Relaxed crystal structures

Mn2FeGeN (P4/mmm), relaxed in r2SCAN:
{"group": "P4/mmm", "cell": {"a": 4.016, "c": 3.788}, "sites": [["Mn", "2e", 0, 0.5, 0.5], ["Fe", "1a", 0, 0, 0], ["Ge", "1c", 0.5, 0.5, 0], ["N", "1b", 0, 0, 0.5]]}

TbFe2GeN (Cmcm), relaxed in r2SCAN:
{"group": "Cmcm", "cell": {"a": 3.572, "b": 10.978, "c": 7.218}, "sites": [["Tb", "4c", 0, 0.4615, 0.25], ["Fe", "8f", 0, 0.1649, 0.0499], ["Ge", "4c", 0, 0.7344, 0.25], ["N", "4a", 0, 0, 0]]}
